Relaxed structures from a DFT study of the gas-phase reaction RuO4 + Si(NH2)(OSiH3)3 → RuO3(NHSi(OSiH3)3)(OH); second reactant: a molecular model of an amino group on oxide, surface modeled: silicon oxynitride

They can include metastable forms and fragments. Learned potentials proposed many of the starting structures.

A free molecule (11 H, 1 N, 7 O, 1 Ru and 4 Si atoms, singlet), relaxed in ωB97X-D3(BJ):
24
pbc="F F F"
Ru 0.672 0.298 2.41
N 1.303 0.504 0.622
H 2.309 0.586 0.547
Si 0.365 0.144 -0.8
O 1.306 0.629 -2.025
Si 1.123 1.681 -3.281
H 0.967 3.064 -2.766
H -0.067 1.314 -4.087
H 2.345 1.592 -4.115
O 0.067 -1.436 -0.938
Si 0.063 -2.811 -0.037
H 1.043 -2.696 1.074
H -1.29 -3.076 0.505
H 0.466 -3.925 -0.93
O -0.999 1.007 -0.821
Si -2.517 1.019 -0.181
H -3.034 -0.364 -0.045
H -2.505 1.699 1.136
H -3.376 1.781 -1.121
O 0.425 -1.027 3.768
H -0.44 -1.439 3.618
O -0.678 -0.441 1.68
O 0.166 1.767 2.951
O 2.285 0.129 2.836
